Relaxed structures: Fm-3m Al(100) on P31c Ge3N4(10-10)

12 cells of Al(100) on 2 of Ge3N4(10-10), with [010] along [1-210]; the film is strained by +3.2% and −0.5% in the plane and −1.2% along its normal. The learned potential PET-MAD placed the film on the substrate, for up to three pairs of terminations. DFT then relaxed up to 6 Å on each side of the interface, with the rest of the substrate held and the rest of the film rigid, and the same atoms of each slab alone.

The interface (Al72Ge72N96), relaxed in r2SCAN+rVV10:
240
Lattice="0 8.2073 0 -11.8711 0 0 0 0 46.08" pbc="T T F"
Ge -6.013 0.799 6.848
Ge -0.078 0.799 6.848
N -10.157 1.063 6.994
N -4.222 1.063 6.994
N -9.619 4.078 7.203
N -3.684 4.078 7.203
N -11.764 7.285 7.429
N -5.828 7.285 7.429
N -7.36 1.734 7.478
N -1.425 1.734 7.478
Ge -9.124 2.467 7.542
Ge -3.189 2.467 7.542
N -8.726 6.63 7.82
N -2.79 6.63 7.82
Ge -10.057 7.738 8.089
Ge -4.122 7.738 8.089
Ge -9.059 4.948 8.665
Ge -3.124 4.948 8.665
Ge -7.123 6.827 8.652
Ge -1.187 6.827 8.652
Ge -7.186 1.698 9.391
Ge -1.251 1.698 9.391
N -7.273 5.161 9.377
N -1.338 5.161 9.377
N -8.803 2.528 9.492
N -2.868 2.528 9.492
N -10.173 0.004 9.864
N -4.238 0.004 9.864
N -11.663 2.604 9.899
N -5.728 2.604 9.899
N -7.145 8.18 9.899
N -1.21 8.18 9.899
N -10.307 5.278 10.041
N -4.372 5.278 10.041
Ge -10.144 1.727 10.445
Ge -4.208 1.727 10.445
Ge -5.962 4.372 10.378
Ge -0.026 4.372 10.378
Ge -10.12 6.816 11.027
Ge -4.184 6.816 11.027
Ge -7.14 7.851 11.671
Ge -1.205 7.851 11.671
N -11.611 6.886 12.088
N -8.644 6.915 12.105
N -5.676 6.886 12.088
N -2.708 6.915 12.105
N -6.308 4.104 12.202
N -0.373 4.104 12.202
N -10.255 1.777 12.274
N -4.32 1.777 12.274
N -7.288 1.226 12.592
N -1.352 1.226 12.592
Ge -5.936 2.436 12.882
Ge -0.001 2.436 12.882
Ge -5.936 5.526 13.307
Ge -0.001 5.526 13.307
Ge -8.904 1.423 13.467
Ge -2.968 1.423 13.467
Ge -8.904 6.54 13.892
Ge -2.968 6.54 13.892
N -10.255 5.329 14.181
N -4.32 5.329 14.181
N -7.288 5.88 14.5
N -1.352 5.88 14.5
N -9.276 0 14.572
N -3.34 0 14.572
N -11.611 2.811 14.669
N -8.644 2.782 14.686
N -5.676 2.811 14.669
N -2.708 2.782 14.686
Ge -10.109 3.767 15.14
Ge -4.173 3.767 15.14
Ge -7.141 2.712 15.749
Ge -1.206 2.712 15.749
Ge -7.141 5.831 16.332
Ge -1.206 5.831 16.332
Ge -8.904 0.245 16.356
Ge -2.968 0.245 16.356
N -7.288 1.101 16.623
N -1.352 1.101 16.623
N -10.104 4.104 16.941
N -7.136 4.104 16.941
N -4.168 4.104 16.941
N -1.201 4.104 16.941
N -8.644 6.717 16.924
N -2.708 6.717 16.924
N -11.611 6.717 16.957
N -5.676 6.717 16.957
N -10.255 1.101 17.259
N -4.32 1.101 17.259
Ge -5.936 0.245 17.526
Ge -0.001 0.245 17.526
Ge -10.109 5.831 17.55
Ge -4.173 5.831 17.55
Ge -10.109 2.712 18.133
Ge -4.173 2.712 18.133
Ge -7.141 3.767 18.742
Ge -1.206 3.767 18.742
N -11.611 2.782 19.196
N -8.644 2.811 19.213
N -5.676 2.782 19.196
N -2.708 2.811 19.213
N -6.308 0 19.31
N -0.373 0 19.31
N -10.255 5.88 19.382
N -4.32 5.88 19.382
N -7.288 5.329 19.7
N -1.352 5.329 19.7
Ge -5.936 6.54 19.99
Ge -0.001 6.54 19.99
Ge -5.936 1.423 20.414
Ge -0.001 1.423 20.414
Ge -8.904 5.526 20.575
Ge -2.968 5.526 20.575
Ge -8.904 2.436 20.999
Ge -2.968 2.436 20.999
N -10.255 1.226 21.289
N -4.32 1.226 21.289
N -7.288 1.777 21.607
N -1.352 1.777 21.607
N -9.276 4.104 21.679
N -3.34 4.104 21.679
N -11.611 6.915 21.777
N -8.644 6.886 21.793
N -5.676 6.915 21.777
N -2.708 6.886 21.793
Ge -4.168 7.868 22.239
Ge -10.109 7.89 22.26
Ge -1.208 6.817 22.813
Ge -7.134 6.818 22.886
Ge -1.197 1.765 23.406
Ge -7.15 1.705 23.471
Ge -8.89 4.316 23.454
Ge -2.969 4.344 23.454
N -1.368 5.236 23.708
N -7.292 5.209 23.807
N -1.1 0.028 23.935
N -11.597 2.648 23.982
N -2.723 2.606 23.979
N -4.111 8.182 24.034
N -10.053 0.042 24.085
N -8.636 2.61 24.102
N -5.68 2.628 24.059
N -7.104 8.182 24.13
N -10.27 5.151 24.35
N -4.267 5.172 24.458
Ge -4.179 1.711 24.614
Ge -0.048 4.339 24.615
Ge -5.909 4.341 24.7
Ge -10.149 1.797 24.761
Ge -10.056 6.76 25.142
Ge -4.076 6.818 25.278
Ge -0.998 8.028 25.705
Ge -7.068 7.786 25.967
N -0.701 4.24 26.315
N -4.309 1.646 26.429
N -8.647 6.676 26.391
N -5.541 6.826 26.379
N -11.489 6.96 26.355
N -2.528 7.079 26.358
N -6.303 4.117 26.545
N -1.448 1.314 26.567
N -10.466 2.101 26.56
N -7.225 1.054 27.038
Al -8.018 4.942 27.14
Al -1.194 5.787 27.127
Ge -0.318 2.642 27.151
Ge -5.839 2.321 27.275
Ge -3.013 0.715 27.389
Al -5.454 5.487 27.691
Al -10.135 7.044 27.815
Ge -9.334 2.918 27.893
Al -7.924 0.862 28.765
Al -3.265 4.864 29.234
Al -10.456 4.845 29.353
Al -10.621 0.736 29.518
Al -7.501 6.289 29.489
Al -0.882 6.72 29.545
Al -0.787 2.818 29.582
Al -5.143 2.607 29.664
Al -3.322 0.601 29.864
Al -5.821 8.063 30.736
Al -5.482 5.105 30.939
Al -2.957 2.896 31.248
Al -0.985 0.659 31.306
Al -7.08 2.609 31.299
Al -3.085 6.614 31.298
Al -8.768 0.47 31.389
Al -10.644 2.771 31.354
Al -8.705 4.849 31.382
Al -0.87 4.777 31.39
Al -10.769 6.804 31.391
Al -2.991 0.646 33.214
Al -4.912 2.715 33.214
Al -4.975 6.784 33.229
Al -6.806 0.635 33.275
Al -10.825 0.661 33.331
Al -0.915 2.692 33.301
Al -10.826 4.763 33.349
Al -2.942 4.75 33.332
Al -8.805 6.785 33.35
Al -0.94 6.829 33.324
Al -8.844 2.693 33.351
Al -6.837 4.743 33.352
Al -8.858 0.649 35.295
Al -4.901 0.649 35.295
Al -0.944 0.649 35.295
Al -10.837 2.701 35.295
Al -6.88 2.701 35.295
Al -2.923 2.701 35.295
Al -8.858 4.753 35.295
Al -4.901 4.753 35.295
Al -0.944 4.753 35.295
Al -10.837 6.805 35.295
Al -6.88 6.805 35.295
Al -2.923 6.805 35.295
Al -10.835 0.648 37.286
Al -6.878 0.648 37.286
Al -2.921 0.648 37.286
Al -8.857 2.7 37.286
Al -4.899 2.7 37.286
Al -0.943 2.7 37.286
Al -10.835 4.752 37.286
Al -6.878 4.752 37.286
Al -2.921 4.752 37.286
Al -8.857 6.804 37.286
Al -4.899 6.804 37.286
Al -0.943 6.804 37.286
Al -8.856 0.648 39.298
Al -4.899 0.648 39.298
Al -0.942 0.648 39.298
Al -10.835 2.7 39.298
Al -6.878 2.7 39.298
Al -2.921 2.7 39.298
Al -8.856 4.752 39.298
Al -4.899 4.752 39.298
Al -0.942 4.752 39.298
Al -10.835 6.804 39.298
Al -6.878 6.804 39.298
Al -2.921 6.804 39.298

The strained slab of Fm-3m Al(100) alone (Al72), relaxed in r2SCAN+rVV10:
72
Lattice="0 8.2073 0 -11.8711 0 0 0 0 23.04" pbc="T T F"
Al -10.819 0.679 6.486
Al -6.862 0.679 6.486
Al -2.905 0.678 6.486
Al -8.841 2.731 6.486
Al -4.883 2.731 6.486
Al -0.926 2.73 6.486
Al -10.819 4.782 6.486
Al -6.862 4.782 6.486
Al -2.905 4.782 6.486
Al -8.841 6.835 6.486
Al -4.884 6.834 6.486
Al -0.926 6.834 6.486
Al -8.841 0.679 8.524
Al -4.884 0.679 8.524
Al -0.927 0.679 8.524
Al -10.819 2.731 8.524
Al -6.863 2.731 8.524
Al -2.905 2.73 8.524
Al -8.841 4.782 8.524
Al -4.884 4.782 8.524
Al -0.927 4.782 8.524
Al -10.819 6.834 8.524
Al -6.862 6.834 8.524
Al -2.905 6.834 8.524
Al -10.82 0.679 10.538
Al -6.863 0.679 10.538
Al -2.906 0.679 10.538
Al -8.841 2.731 10.538
Al -4.885 2.73 10.538
Al -0.927 2.73 10.538
Al -10.82 4.782 10.538
Al -6.863 4.782 10.538
Al -2.906 4.782 10.538
Al -8.841 6.834 10.538
Al -4.884 6.834 10.538
Al -0.927 6.834 10.538
Al -8.842 0.678 12.52
Al -4.885 0.678 12.52
Al -0.928 0.678 12.52
Al -10.82 2.73 12.52
Al -6.863 2.73 12.52
Al -2.906 2.73 12.52
Al -8.842 4.782 12.52
Al -4.885 4.782 12.52
Al -0.928 4.782 12.52
Al -10.82 6.834 12.52
Al -6.863 6.834 12.52
Al -2.906 6.834 12.52
Al -10.819 0.678 14.512
Al -6.862 0.678 14.512
Al -2.905 0.678 14.512
Al -8.84 2.729 14.512
Al -4.883 2.729 14.512
Al -0.926 2.729 14.512
Al -10.819 4.781 14.512
Al -6.862 4.781 14.512
Al -2.905 4.781 14.512
Al -8.84 6.833 14.512
Al -4.883 6.833 14.512
Al -0.926 6.833 14.512
Al -8.84 0.677 16.523
Al -4.883 0.677 16.523
Al -0.926 0.677 16.523
Al -10.819 2.729 16.523
Al -6.862 2.729 16.523
Al -2.905 2.729 16.523
Al -8.84 4.781 16.523
Al -4.883 4.781 16.523
Al -0.926 4.781 16.523
Al -10.819 6.833 16.523
Al -6.862 6.833 16.523
Al -2.905 6.833 16.523
